Relaxed point defects in ZnLi4Ge2Te3S4 (Cc)

Each is one defect in a periodic cell, named by the atoms that it adds and removes. Nearby atoms may have rearranged, and its site needn't be the most stable one. Unless it was free, the lattice is the bulk crystal's, which may come from another functional.

One S vacancy (Ge8Li16S15Te12Zn4, charge +2), loosely relaxed in r2SCAN+rVV10:
55
Lattice="-8.9045 3.538 -0.0103 0.4029 0 -10.4773 -8.9045 -10.6139 -0.0103" pbc="T T T"
Zn -8.377 -9.499 -10.4
Zn -8.473 -2.598 -10.362
Li -5.63 -1.025 -10.382
S -5.38 -5.805 -10.222
S -5.323 1.323 -10.17
Li -13.7 -4.515 -9.649
S -10.39 -1.523 -9.581
S -10.311 -8.315 -9.543
S -15.493 -6.042 -8.931
Li -10.206 -5.875 -8.867
S -6.662 -2.564 -8.894
Li -10.179 0.7 -8.885
Ge -6.056 -4.673 -8.472
Ge -6.103 2.446 -8.463
S -11.944 -4.541 -7.998
Ge -11.111 -2.533 -7.721
Ge -10.907 -8.923 -7.565
Te -7.941 -5.969 -7.309
Te -7.97 1.099 -7.282
Li -6.927 -8.45 -6.85
Li -7.017 -1.463 -6.828
Te -4.077 -4.499 -6.744
Te -13.096 -8.174 -6.589
Li -12.313 -5.399 -5.828
Te -9.401 -2.183 -5.841
Te -9.292 -9.23 -5.722
Li -3.526 -2.069 -5.576
Zn -8.648 -4.594 -5.161
Zn -8.615 2.385 -5.076
S -14.452 -4.888 -4.958
S -5.61 -1.267 -4.931
Li -5.005 -6.115 -4.429
S -10.532 -5.728 -4.317
Li -5.065 0.915 -4.181
S -10.53 1.383 -4.217
S -6.789 -4.549 -3.741
Li -10.439 -1.022 -3.574
S -6.806 2.516 -3.633
Li -10.507 -8.037 -3.534
Ge -15.137 -5.974 -3.18
Ge -6.253 -2.46 -3.197
S -12.092 -2.585 -2.841
S -3.19 0.981 -2.726
Ge -11.294 -4.602 -2.532
Ge -2.416 -1.042 -2.412
Te -8.148 -8.173 -2.087
Te -8.133 -1.113 -1.994
Li -7.144 -5.662 -1.667
Li -7.284 1.499 -1.511
Te -13.186 -6.07 -1.436
Te -4.281 -2.601 -1.432
Te -9.541 -4.977 -0.662
Li -12.565 -1.765 -0.673
Li -12.541 -8.693 -0.608
Te -9.693 2.243 -0.429

One S vacancy (Ge8Li16S15Te12Zn4, charge -2), relaxed in r2SCAN+rVV10:
55
Lattice="-8.9045 3.538 -0.0103 0.4029 0 -10.4773 -8.9045 -10.6139 -0.0103" pbc="T T T"
Li -5.742 -0.995 -10.422
Zn -8.419 -9.351 -10.284
S -5.332 -5.783 -10.184
S -5.391 1.34 -10.105
Li -13.721 -4.509 -9.565
S -10.285 -1.534 -9.539
S -10.367 -8.427 -9.431
Li -10.28 0.917 -9.282
S -6.702 -2.583 -8.898
Li -10.306 -6.099 -8.81
S -15.486 -6.009 -8.825
Ge -6.024 -4.658 -8.42
Ge -6.12 2.446 -8.33
S -11.918 -4.532 -7.971
Ge -2.277 0.687 -7.824
Ge -11.071 -2.519 -7.696
Te -7.934 -6.036 -7.354
Te -8.209 1.243 -7.301
Li -7.176 -1.272 -6.965
Li -7.09 -8.559 -6.706
Te -12.992 -8.178 -6.694
Te -4.012 -4.43 -6.716
Li -12.401 -5.556 -5.868
Te -9.529 -9.226 -5.796
Te -9.374 -2.277 -5.784
Li -3.374 -1.713 -5.831
S -5.577 -1.216 -5.33
Zn -8.649 -4.737 -5.13
Zn -8.786 2.552 -5.006
S -14.46 -4.835 -4.926
Li -5.029 -6.082 -4.391
Li -5.018 0.92 -4.448
S -10.624 -5.761 -4.273
S -1.765 -2.163 -4.09
S -6.803 -4.596 -3.819
S -6.805 2.547 -3.734
Li -10.529 -8.145 -3.513
Li -10.357 -1.003 -3.519
Ge -5.776 -2.478 -3.352
Ge -15.207 -5.952 -3.181
S -12.084 -2.556 -2.785
S -3.293 0.91 -2.671
Ge -11.34 -4.608 -2.486
Ge -2.403 -1.064 -2.184
Te -7.988 -1.204 -2.114
Te -8.14 -8.065 -2.037
Li -7.113 -5.51 -1.672
Li -7.088 1.37 -1.666
Te -13.24 -6.063 -1.409
Te -9.609 -5 -0.61
Te -3.942 -2.36 -0.582
Li -12.519 -1.567 -0.624
Te -9.269 2.39 -0.619
Li -12.532 -8.749 -0.522
Zn -8.819 -2.576 -0.021

One S vacancy (Ge8Li16S15Te12Zn4, charge +1, atomic moments summing to 0.6 μB), loosely relaxed in r2SCAN+rVV10:
55
Lattice="-8.9045 3.538 -0.0103 0.4029 0 -10.4773 -8.9045 -10.6139 -0.0103" pbc="T T T"
Zn -8.417 -9.473 -10.359
Zn -8.476 -2.581 -10.363
Li -5.609 -1.008 -10.365
S -5.368 -5.78 -10.21
S -5.302 1.329 -10.166
Li -13.724 -4.512 -9.629
S -10.38 -1.483 -9.557
S -10.286 -8.321 -9.522
S -15.479 -6.064 -8.927
S -6.669 -2.546 -8.881
Li -10.251 -5.984 -8.807
Li -10.202 0.759 -8.849
Ge -6.059 -4.659 -8.456
Ge -6.065 2.427 -8.416
S -11.945 -4.519 -7.991
Ge -11.001 -9.511 -7.766
Ge -11.103 -2.521 -7.709
Te -7.921 -5.998 -7.306
Te -7.989 1.148 -7.269
Li -6.955 -8.522 -6.825
Li -7.042 -1.389 -6.833
Te -13.02 -8.176 -6.664
Te -4.058 -4.451 -6.741
Te -9.348 -9.231 -5.793
Li -12.335 -5.477 -5.849
Te -9.39 -2.205 -5.831
Li -3.481 -1.959 -5.618
Zn -8.659 -4.628 -5.159
Zn -8.607 2.527 -5.075
S -14.443 -4.863 -4.947
S -5.605 -1.265 -4.939
Li -4.993 -6.1 -4.409
S -10.547 -5.736 -4.295
Li -5.042 0.991 -4.307
S -10.511 1.407 -4.222
S -6.796 -4.543 -3.724
Li -10.496 -8.086 -3.577
Li -10.427 -0.994 -3.591
S -6.8 2.531 -3.617
Ge -15.138 -5.96 -3.177
Ge -6.254 -2.447 -3.197
S -12.069 -2.569 -2.828
S -3.221 0.98 -2.731
Ge -11.3 -4.602 -2.511
Ge -2.413 -1.029 -2.42
Te -8.164 -8.17 -2.077
Te -8.127 -1.098 -1.993
Li -7.178 -5.661 -1.64
Li -7.256 1.525 -1.495
Te -13.201 -6.049 -1.435
Te -4.29 -2.592 -1.45
Li -12.549 -1.742 -0.661
Li -12.485 -8.681 -0.588
Te -9.567 -4.964 -0.608
Te -9.684 2.233 -0.434

One Te vacancy (Ge8Li16S16Te11Zn4, charge +2), relaxed in r2SCAN+rVV10:
55
Lattice="-8.9045 3.538 -0.0103 0.4029 0 -10.4773 -8.9045 -10.6139 -0.0103" pbc="T T T"
Zn -8.46 -2.51 -10.324
Zn -8.229 -9.006 -10.187
S -5.34 -5.756 -10.239
S -5.437 1.299 -10.147
S -10.369 -8.543 -9.591
Li -13.611 -4.464 -9.625
Li -4.845 -0.944 -9.563
S -10.333 -1.329 -9.535
Li -10.284 -6.123 -8.879
S -15.388 -6.003 -8.871
S -6.575 -2.536 -8.929
Li -10.107 0.931 -8.707
Ge -6.036 -4.67 -8.462
Ge -6.027 2.456 -8.38
S -2.887 -1.008 -8.155
S -11.819 -4.482 -8.034
Ge -11.066 -9.595 -7.734
Ge -11.046 -2.46 -7.734
Te -7.954 -5.97 -7.332
Te -7.87 1.113 -7.176
Li -6.955 -8.451 -6.795
Li -6.835 -1.427 -6.82
Te -12.923 -8.043 -6.713
Te -4.118 -4.644 -6.65
Li -3.292 -2.108 -6.108
Te -9.357 -9.239 -5.864
Li -12.3 -5.343 -5.863
Te -9.305 -2.157 -5.851
Zn -8.698 -4.606 -5.173
Zn -8.72 2.542 -5.077
S -14.468 -4.947 -4.921
S -5.292 -1.308 -4.661
Li -5.192 1.247 -4.45
Li -5.058 -6.197 -4.359
S -10.554 -5.711 -4.287
S -1.72 -2.178 -4.252
Li -10.512 -8.084 -3.678
S -6.82 -4.532 -3.726
Li -10.587 -1.072 -3.703
S -6.978 2.543 -3.524
Ge -3.36 -1.068 -3.262
Ge -15.15 -5.987 -3.119
Ge -6.357 -2.503 -2.998
S -3.343 1.059 -2.876
S -12.146 -2.611 -2.8
Ge -11.306 -4.613 -2.483
Te -8.21 -8.176 -2.103
Te -8.305 -1.135 -2.072
Li -7.217 -5.657 -1.623
Li -7.242 1.332 -1.527
Te -13.18 -6.098 -1.4
Te -4.338 -2.527 -1.332
Li -12.613 -8.817 -0.642
Te -9.589 -4.904 -0.579
Li -12.484 -1.744 -0.627

One Te vacancy (Ge8Li16S16Te11Zn4, charge -2), loosely relaxed in r2SCAN+rVV10:
55
Lattice="-8.9045 3.538 -0.0103 0.4029 0 -10.4773 -8.9045 -10.6139 -0.0103" pbc="T T T"
Zn -8.473 -9.508 -10.362
Zn -8.516 -2.401 -10.266
S -5.342 1.348 -10.174
S -5.346 -5.69 -10.147
Li -13.746 -4.411 -9.561
S -10.437 -1.362 -9.575
Li -4.911 -0.951 -9.602
S -10.385 -8.448 -9.472
S -6.636 -2.425 -8.993
S -15.539 -6.058 -8.918
Li -10.22 0.924 -8.936
Li -10.234 -6.005 -8.75
Ge -6.086 2.436 -8.402
Ge -5.622 -4.441 -8.185
S -11.94 -4.549 -8.055
S -2.987 -1.047 -8.068
Ge -11.58 -2.288 -7.674
Ge -2.225 0.989 -7.706
Te -7.855 -5.876 -7.35
Te -7.946 1.017 -7.301
Li -7.065 -8.383 -6.858
Li -7.028 -1.567 -6.843
Te -13.023 -8.142 -6.643
Li -12.305 -5.426 -5.927
Te -9.436 -2.179 -5.927
Li -3.443 -1.977 -5.901
Te -9.381 -9.359 -5.84
Zn -8.653 -4.549 -5.26
Zn -8.677 2.365 -5.14
S -14.487 -4.919 -4.976
S -5.521 -1.346 -4.974
Li -5.045 0.931 -4.367
Li -5.136 -6.208 -4.254
S -10.541 -5.722 -4.306
S -10.601 1.296 -4.285
S -6.815 -4.54 -3.702
Li -10.368 -1.116 -3.684
S -6.828 2.494 -3.67
Li -10.446 -8.086 -3.647
Ge -15.17 -5.995 -3.183
Ge -6.264 -2.43 -3.2
S -12.102 -2.583 -2.865
S -3.198 0.969 -2.789
Ge -11.285 -4.601 -2.516
Ge -2.442 -1.084 -2.486
Te -8.159 -8.137 -2.055
Te -8.165 -1.099 -2.074
Li -7.192 1.38 -1.581
Li -7.167 -5.569 -1.523
Te -13.219 -6.06 -1.425
Te -4.318 -2.547 -1.405
Li -12.528 -8.701 -0.633
Te -9.603 -4.884 -0.573
Li -12.555 -1.759 -0.65
Te -9.568 2.216 -0.62

One Te vacancy (Ge8Li16S16Te11Zn4, charge +1, atomic moments summing to 0.6 μB), loosely relaxed in r2SCAN+rVV10:
55
Lattice="-8.9045 3.538 -0.0103 0.4029 0 -10.4773 -8.9045 -10.6139 -0.0103" pbc="T T T"
Zn -8.459 -2.489 -10.323
Zn -8.229 -8.995 -10.188
S -5.339 -5.778 -10.212
S -5.42 1.294 -10.166
S -10.367 -8.513 -9.594
Li -13.606 -4.476 -9.616
Li -4.846 -0.972 -9.597
S -10.362 -1.367 -9.509
Li -10.297 -6.108 -8.879
S -15.389 -6.012 -8.875
S -6.59 -2.54 -8.889
Li -10.106 0.94 -8.818
Ge -6.042 -4.676 -8.448
Ge -6.035 2.437 -8.4
S -2.87 -0.998 -8.179
S -11.839 -4.497 -8.007
Ge -11.058 -9.593 -7.744
Ge -11.061 -2.472 -7.698
Te -7.974 -5.977 -7.346
Te -7.882 1.093 -7.213
Li -6.957 -8.445 -6.806
Li -6.85 -1.457 -6.753
Te -12.927 -8.043 -6.728
Te -4.139 -4.642 -6.627
Li -3.333 -2.066 -6.129
Te -9.35 -9.249 -5.876
Li -12.302 -5.351 -5.849
Te -9.341 -2.17 -5.803
Zn -8.68 -4.626 -5.151
Zn -8.714 2.528 -5.089
S -14.471 -4.975 -4.926
S -5.244 -1.239 -4.74
Li -5.155 1.23 -4.452
Li -5.111 -6.207 -4.357
S -10.566 -5.723 -4.28
S -1.716 -2.164 -4.325
Li -10.489 -8.089 -3.683
S -6.836 -4.583 -3.736
Li -10.616 -1.015 -3.639
S -6.966 2.53 -3.528
Ge -3.363 -1.057 -3.296
Ge -15.158 -6 -3.111
Ge -6.314 -2.501 -2.971
S -3.302 1.081 -2.898
S -12.179 -2.626 -2.807
Ge -11.318 -4.619 -2.477
Te -8.197 -8.156 -2.078
Te -8.388 -1.092 -2.022
Li -7.192 -5.628 -1.619
Li -7.274 1.307 -1.526
Te -13.193 -6.114 -1.393
Te -4.121 -2.467 -1.255
Li -12.587 -8.855 -0.67
Li -12.503 -1.682 -0.651
Te -9.586 -4.909 -0.571

One Te vacancy (Ge8Li16S16Te11Zn4, charge -1, atomic moments summing to 0.7 μB), loosely relaxed in r2SCAN+rVV10:
55
Lattice="-8.9045 3.538 -0.0103 0.4029 0 -10.4773 -8.9045 -10.6139 -0.0103" pbc="T T T"
Zn -8.467 -9.505 -10.364
S -5.349 -5.771 -10.266
Zn -8.454 -2.49 -10.248
S -5.332 1.335 -10.181
Li -13.738 -4.478 -9.628
S -10.398 -1.369 -9.555
Li -4.876 -0.959 -9.601
S -10.367 -8.428 -9.469
S -15.523 -6.06 -8.928
S -6.533 -2.547 -8.94
Li -10.226 0.96 -8.918
Li -10.266 -5.991 -8.74
Ge -6.066 2.435 -8.415
Ge -5.623 -4.632 -8.322
S -11.974 -4.449 -8.021
S -2.987 -1.024 -8.05
Ge -11.118 -9.602 -7.712
Ge -11.524 -2.252 -7.718
Te -7.812 -5.886 -7.339
Te -7.942 1.042 -7.318
Li -7.047 -8.427 -6.854
Li -7.066 -1.555 -6.852
Te -13.011 -8.103 -6.651
Li -12.325 -5.401 -5.892
Te -9.531 -2.127 -5.895
Li -3.447 -1.86 -5.851
Te -9.378 -9.332 -5.837
Zn -8.68 -4.521 -5.259
Zn -8.669 2.394 -5.148
S -14.495 -4.918 -4.962
S -5.578 -1.325 -4.969
Li -5.044 0.948 -4.374
S -10.534 -5.71 -4.309
S -10.588 1.316 -4.286
Li -5.175 -6.228 -4.192
S -6.839 -4.518 -3.727
S -6.832 2.484 -3.67
Li -10.453 -8.086 -3.641
Li -10.406 -1.063 -3.612
Ge -15.188 -6.009 -3.18
Ge -6.269 -2.423 -3.184
S -12.108 -2.588 -2.859
S -3.202 0.971 -2.794
Ge -11.29 -4.603 -2.509
Ge -2.42 -1.068 -2.484
Te -8.166 -8.153 -2.064
Te -8.174 -1.123 -2.01
Li -7.237 -5.583 -1.595
Li -7.197 1.382 -1.575
Te -13.204 -6.082 -1.446
Te -4.31 -2.545 -1.416
Li -12.523 -1.731 -0.673
Li -12.508 -8.722 -0.628
Te -9.622 -4.913 -0.556
Te -9.57 2.216 -0.6

One Li vacancy (Ge8Li15S16Te12Zn4, charge -1), loosely relaxed in r2SCAN+rVV10:
55
Lattice="-8.9045 3.538 -0.0103 0.4029 0 -10.4773 -8.9045 -10.6139 -0.0103" pbc="T T T"
Zn -8.494 -2.463 -10.354
Zn -8.498 -9.635 -10.347
S -5.345 -5.761 -10.177
S -5.347 1.315 -10.195
Li -13.727 -4.505 -9.612
Li -4.777 -0.962 -9.578
S -10.37 -8.436 -9.496
S -10.346 -1.346 -9.498
S -15.498 -6.066 -8.962
S -6.607 -2.516 -8.934
Li -10.275 -6.075 -8.842
Ge -6.045 -4.625 -8.419
Ge -6.059 2.421 -8.418
S -11.905 -4.514 -8.022
S -2.947 -0.971 -8.025
Ge -11.09 -2.481 -7.758
Ge -11.133 -9.578 -7.713
Te -8.074 1.173 -7.459
Te -7.951 -5.975 -7.314
Li -7.005 -8.518 -6.856
Li -7.051 -1.312 -6.878
Te -13.022 -8.07 -6.657
Te -4.089 -4.553 -6.655
Te -9.387 -9.259 -5.85
Li -12.36 -5.418 -5.868
Te -9.386 -2.207 -5.853
Li -3.421 -1.867 -5.888
Zn -8.653 2.45 -5.216
Zn -8.658 -4.612 -5.138
S -5.591 -1.304 -4.978
S -14.503 -4.85 -4.937
Li -5.034 -6.097 -4.371
Li -5.036 0.966 -4.356
S -10.572 -5.716 -4.286
S -10.547 1.369 -4.3
S -6.815 -4.536 -3.681
S -6.852 2.506 -3.669
Li -10.444 -8.097 -3.625
Li -10.458 -1.006 -3.631
Ge -15.195 -5.995 -3.189
Ge -6.259 -2.407 -3.191
S -12.108 -2.565 -2.782
S -3.177 0.974 -2.799
Ge -11.317 -4.597 -2.484
Ge -2.342 -1.043 -2.465
Te -8.184 -1.093 -2.052
Te -8.185 -8.208 -2.02
Li -7.194 -5.667 -1.591
Te -4.305 -2.505 -1.456
Li -7.326 1.478 -1.515
Te -13.217 -6.083 -1.438
Li -12.515 -8.765 -0.633
Te -9.585 -4.908 -0.58
Li -12.514 -1.615 -0.607
Te -9.741 2.092 -0.424

One Zn vacancy (Ge8Li16S16Te12Zn3, charge -2), loosely relaxed in r2SCAN+rVV10:
55
Lattice="-8.9045 3.538 -0.0103 0.4029 0 -10.4773 -8.9045 -10.6139 -0.0103" pbc="T T T"
Zn -8.487 -2.405 -10.379
S -5.36 -5.785 -10.178
S -5.342 1.282 -10.155
Li -13.78 -4.572 -9.599
Li -4.791 -0.979 -9.601
S -10.413 -8.426 -9.524
S -10.403 -1.35 -9.474
S -15.49 -6.107 -8.976
Li -10.298 -6.125 -8.902
S -6.616 -2.526 -8.933
Li -10.257 1.07 -8.894
Ge -6.078 -4.654 -8.43
Ge -6.007 2.499 -8.416
S -11.901 -4.526 -8.033
S -2.993 -0.959 -8.007
Ge -11.108 -9.508 -7.778
Ge -11.134 -2.502 -7.696
Te -7.969 -6.007 -7.321
Te -7.949 1.123 -7.339
Li -6.966 -8.578 -6.906
Li -7.037 -1.382 -6.853
Te -13.031 -8.187 -6.574
Te -4.13 -4.538 -6.643
Te -9.367 -9.254 -5.854
Li -12.344 -5.543 -5.907
Li -3.469 -1.829 -5.86
Te -9.387 -2.24 -5.825
Zn -8.643 2.48 -5.167
Zn -8.669 -4.675 -5.133
S -14.423 -4.821 -5.018
S -5.629 -1.336 -4.939
Li -5.059 -6.103 -4.351
S -10.576 -5.748 -4.281
S -1.671 -2.165 -4.331
Li -5.068 0.935 -4.334
S -6.857 -4.563 -3.654
S -6.794 2.573 -3.716
Li -10.382 -8.147 -3.571
Li -10.446 -0.971 -3.605
Ge -15.227 -5.873 -3.246
Ge -6.334 -2.424 -3.146
S -12.09 -2.56 -2.805
S -3.206 0.93 -2.808
Ge -11.326 -4.61 -2.493
Ge -2.358 -1.085 -2.469
Te -8.18 -8.279 -1.965
Te -8.179 -0.956 -2.01
Li -7.246 -5.778 -1.611
Te -13.235 -6.06 -1.47
Te -4.319 -2.547 -1.453
Li -7.191 1.629 -1.538
Li -12.52 -8.772 -0.619
Te -9.58 -4.841 -0.593
Li -12.549 -1.644 -0.636
Te -9.619 2.237 -0.592

One Zn vacancy (Ge8Li16S16Te12Zn3, charge -1, atomic moments summing to 0.6 μB), loosely relaxed in r2SCAN+rVV10:
55
Lattice="-8.9045 3.538 -0.0103 0.4029 0 -10.4773 -8.9045 -10.6139 -0.0103" pbc="T T T"
Zn -8.484 -2.468 -10.368
S -5.365 -5.8 -10.185
S -5.349 1.253 -10.165
Li -13.789 -4.568 -9.56
Li -4.784 -0.981 -9.568
S -10.47 -8.32 -9.513
S -10.375 -1.34 -9.507
S -15.504 -6.134 -8.974
Li -10.127 1.138 -8.971
S -6.609 -2.536 -8.945
Li -10.331 -6.065 -8.81
Ge -6.079 -4.66 -8.436
Ge -6.004 2.466 -8.427
S -2.909 -0.947 -8.068
S -11.938 -4.483 -7.988
Ge -11.098 -9.477 -7.795
Ge -11.128 -2.464 -7.702
Te -7.953 -6.009 -7.299
Te -7.928 1.096 -7.343
Li -6.972 -8.592 -6.9
Li -7.025 -1.416 -6.857
Te -4.117 -4.505 -6.665
Te -13.042 -8.183 -6.586
Te -9.37 -9.266 -5.869
Li -3.401 -1.821 -5.906
Li -12.408 -5.501 -5.848
Te -9.377 -2.224 -5.837
Zn -8.648 2.464 -5.2
Zn -8.651 -4.645 -5.125
S -14.541 -4.799 -4.917
S -5.586 -1.403 -4.948
Li -5.024 -6.074 -4.359
Li -5.091 0.892 -4.409
S -10.567 -5.739 -4.268
S -1.65 -2.162 -4.299
S -6.795 2.502 -3.741
Li -10.483 -8.141 -3.643
S -6.836 -4.581 -3.602
Li -10.435 -0.995 -3.628
Ge -15.232 -5.989 -3.201
Ge -6.249 -2.456 -3.136
S -12.079 -2.56 -2.804
S -3.296 0.978 -2.844
Ge -11.342 -4.611 -2.482
Ge -2.362 -0.991 -2.513
Te -8.16 -1.068 -2.03
Te -8.329 -8.486 -1.911
Li -7.192 1.477 -1.568
Li -7.298 -5.807 -1.543
Te -13.272 -6.044 -1.44
Te -4.232 -2.515 -1.398
Te -9.468 2.699 -0.692
Li -12.554 -8.747 -0.622
Te -9.631 -4.895 -0.557
Li -12.545 -1.678 -0.631

One Ge vacancy (Ge7Li16S16Te12Zn4, charge -4), loosely relaxed in r2SCAN+rVV10:
55
Lattice="-8.9045 3.538 -0.0103 0.4029 0 -10.4773 -8.9045 -10.6139 -0.0103" pbc="T T T"
Zn -8.544 -9.448 -10.387
S -5.511 -5.711 -10.249
Zn -8.556 -2.394 -10.174
S -5.362 1.28 -10.113
S -10.266 -1.06 -9.941
Li -13.863 -4.455 -9.601
Li -4.818 -1.025 -9.552
S -10.426 -8.397 -9.451
S -15.612 -6.08 -8.966
S -6.613 -2.495 -8.893
Li -10.425 -5.956 -8.773
Li -10.221 0.906 -8.805
Ge -5.975 -4.61 -8.353
Ge -6.113 2.433 -8.36
S -12.241 -4.841 -8.134
S -2.941 -1.002 -7.988
Ge -11.13 -9.568 -7.666
Te -7.991 -5.904 -7.313
Te -7.934 0.958 -7.211
Li -6.849 -8.359 -6.921
Te -3.924 -4.688 -6.868
Li -7.001 -1.606 -6.696
Te -13.048 -8.168 -6.55
Li -12.273 -5.399 -5.973
Te -9.506 -2.103 -6.039
Te -9.294 -9.326 -5.85
Li -3.467 -2.181 -5.908
Zn -8.646 -4.34 -5.186
Zn -8.67 2.375 -5.109
S -14.449 -4.883 -4.953
S -5.428 -1.237 -4.962
Li -4.927 -6.005 -4.602
S -10.525 -5.666 -4.274
Li -5.018 0.983 -4.29
S -10.569 1.321 -4.235
Li -10.421 -8.069 -3.679
S -6.747 -4.488 -3.749
Li -10.347 -1.16 -3.682
S -6.836 2.518 -3.613
Ge -15.175 -5.95 -3.179
Ge -6.223 -2.352 -3.238
S -12.152 -2.586 -2.794
S -3.157 0.997 -2.736
Ge -11.315 -4.583 -2.484
Ge -2.42 -1.081 -2.433
Te -8.173 -8.086 -2.064
Te -8.145 -1.174 -2.032
Li -7.267 -5.489 -1.661
Li -7.245 1.347 -1.52
Te -13.244 -6.032 -1.38
Te -4.298 -2.584 -1.408
Li -12.582 -8.679 -0.586
Te -9.574 2.297 -0.564
Te -9.642 -4.881 -0.547
Li -12.509 -1.964 -0.421

One Ge vacancy (Ge7Li16S16Te12Zn4, charge -3, atomic moments summing to 0.6 μB), loosely relaxed in r2SCAN+rVV10:
55
Lattice="-8.9045 3.538 -0.0103 0.4029 0 -10.4773 -8.9045 -10.6139 -0.0103" pbc="T T T"
Zn -8.574 -9.414 -10.377
S -5.487 -5.746 -10.315
Zn -8.479 -2.461 -10.108
S -5.358 1.275 -10.142
S -10.188 -1.112 -9.892
Li -13.889 -4.469 -9.678
Li -4.828 -1.046 -9.59
S -10.447 -8.344 -9.436
S -15.605 -6.082 -8.972
Li -10.18 0.935 -8.884
S -6.53 -2.595 -8.828
Li -10.584 -5.689 -8.671
Ge -5.941 -4.744 -8.38
Ge -6.109 2.427 -8.403
S -2.949 -1.01 -8.019
S -12.414 -4.372 -7.918
Ge -11.136 -9.576 -7.688
Te -8.037 -5.921 -7.336
Te -7.92 0.968 -7.238
Li -6.893 -8.372 -6.907
Te -12.718 -1.442 -6.934
Li -7.012 -1.601 -6.711
Te -13.015 -8.064 -6.636
Te -9.503 -2.048 -5.952
Te -9.316 -9.342 -5.855
Li -3.393 -2.229 -5.943
Li -12.325 -5.316 -5.834
Zn -8.652 -4.342 -5.198
Zn -8.665 2.369 -5.117
S -5.383 -1.288 -5.013
S -14.5 -4.889 -4.916
Li -4.94 -6.054 -4.532
Li -5.013 0.986 -4.377
S -10.517 -5.657 -4.264
S -10.549 1.293 -4.239
S -6.732 -4.491 -3.794
Li -10.437 -8.074 -3.679
Li -10.336 -1.142 -3.569
S -6.837 2.508 -3.621
Ge -6.202 -2.361 -3.265
Ge -15.216 -5.968 -3.146
S -12.151 -2.59 -2.77
S -3.177 0.981 -2.783
Ge -11.321 -4.586 -2.467
Ge -2.415 -1.078 -2.464
Te -8.198 -8.078 -2.053
Te -8.109 -1.231 -1.979
Li -7.289 -5.468 -1.689
Li -7.259 1.325 -1.538
Te -13.235 -6.077 -1.414
Te -4.27 -2.586 -1.436
Li -12.556 -8.733 -0.615
Te -9.578 2.33 -0.594
Te -9.68 -4.925 -0.506
Li -12.467 -1.894 -0.437

One interstitial S atom (Ge8Li16S17Te12Zn4, charge -2), loosely relaxed in r2SCAN+rVV10:
57
Lattice="-8.9045 3.538 -0.0103 0.4029 0 -10.4773 -8.9045 -10.6139 -0.0103" pbc="T T T"
Zn -8.514 -2.469 -10.304
Zn -8.414 -9.673 -10.231
S -5.32 -5.963 -10.189
Li -5.22 -0.61 -9.847
Li -13.664 -4.653 -9.528
S -10.442 -1.369 -9.48
S -10.256 -8.595 -9.337
S -6.571 -2.691 -9.023
S -15.479 -6.118 -8.837
Li -10.232 -6.222 -8.699
Li -1.765 -2.455 -8.676
Ge -5.824 2.372 -8.667
Ge -6.058 -4.794 -8.468
Te -7.466 0.467 -8.332
S -3.588 -0.893 -8.133
S -11.832 -4.557 -7.93
Ge -11.073 -2.513 -7.664
Ge -1.997 0.674 -7.566
S -9.345 2.554 -7.344
Te -7.88 -6.113 -7.197
Li -6.571 -1.561 -6.943
Te -12.942 -8.118 -6.783
Li -16.007 -5.244 -6.672
Te -4.106 -4.604 -6.634
Li -3.473 -1.875 -5.953
Te -9.195 -2.147 -5.929
Li -12.375 -5.536 -5.82
Te -9.567 -8.702 -5.521
Zn -8.627 -4.583 -5.136
Zn -8.951 2.934 -5.097
S -14.466 -4.786 -4.886
S -5.568 -1.281 -4.856
Li -5.069 1.078 -4.478
Li -5.021 -6.043 -4.316
S -1.747 -2.05 -4.256
S -10.557 -5.557 -4.22
S -6.955 2.601 -3.842
Li -10.364 -0.917 -3.747
S -6.824 -4.537 -3.609
Li -10.57 -7.824 -3.268
Ge -15.187 -5.967 -3.18
Ge -6.29 -2.411 -3.114
S -12.056 -2.352 -2.797
S -3.262 1.026 -2.815
Ge -11.364 -4.42 -2.466
Ge -2.478 -0.993 -2.435
Te -8.221 -1.089 -2.012
Te -8.151 -8.224 -1.91
Li -7.298 1.506 -1.712
Te -13.138 -6.076 -1.472
Li -7.256 -5.661 -1.511
Te -4.399 -2.42 -1.315
Li -12.164 -8.805 -0.616
Li -12.611 -1.559 -0.622
Te -9.678 -4.879 -0.527
Te -9.696 2.093 -0.527
S -5.497 1.754 -0.195

One interstitial S atom (Ge8Li16S17Te12Zn4, charge -1, atomic moments summing to 0.6 μB), loosely relaxed in r2SCAN+rVV10:
57
Lattice="-8.9045 3.538 -0.0103 0.4029 0 -10.4773 -8.9045 -10.6139 -0.0103" pbc="T T T"
Zn -8.394 -9.649 -10.296
Zn -8.54 -2.459 -10.319
S -5.36 -5.846 -10.183
Li -5.029 -0.811 -9.881
Li -13.705 -4.562 -9.576
S -10.429 -1.321 -9.465
S -10.226 -8.547 -9.42
S -6.623 -2.598 -8.982
S -15.451 -6.119 -8.885
Li -10.274 -6.185 -8.759
Ge -14.603 -8.178 -8.656
Li -1.84 -2.444 -8.711
Ge -6.064 -4.7 -8.442
S -3.57 -0.932 -8.052
Te -7.507 0.684 -8.099
S -11.868 -4.511 -7.986
Ge -11.117 -2.477 -7.681
Ge -2.056 0.771 -7.625
Te -7.925 -6.028 -7.254
S -9.16 2.282 -7.289
Te -12.839 -8.056 -6.76
Li -6.829 -1.603 -6.825
Li -7.061 -8.656 -6.743
Te -4.135 -4.577 -6.619
Li -12.352 -5.448 -5.854
Te -9.318 -2.137 -5.864
Li -3.505 -1.887 -5.881
Te -9.442 -8.862 -5.518
Zn -8.651 -4.575 -5.14
Zn -8.88 2.808 -5.021
S -14.455 -4.793 -4.934
S -5.606 -1.29 -4.867
Li -5.034 1.047 -4.497
Li -5.057 -6.061 -4.32
S -10.566 -5.6 -4.249
S -1.745 -2.089 -4.238
S -6.882 2.558 -3.813
S -6.852 -4.529 -3.63
Li -10.42 -0.929 -3.646
Li -10.563 -7.887 -3.341
Ge -15.178 -5.965 -3.225
Ge -6.315 -2.412 -3.117
S -12.095 -2.433 -2.789
S -3.265 1.003 -2.818
Ge -11.351 -4.478 -2.481
Ge -2.48 -1.007 -2.435
Te -8.143 -8.218 -1.965
Te -8.209 -1.062 -1.984
Li -7.255 1.513 -1.671
Te -13.172 -6.055 -1.476
Li -7.269 -5.653 -1.542
Te -4.364 -2.513 -1.378
Li -12.19 -8.7 -0.667
Li -12.576 -1.618 -0.607
Te -9.673 -4.869 -0.545
Te -9.696 2.11 -0.534
S -5.48 1.545 -0.086
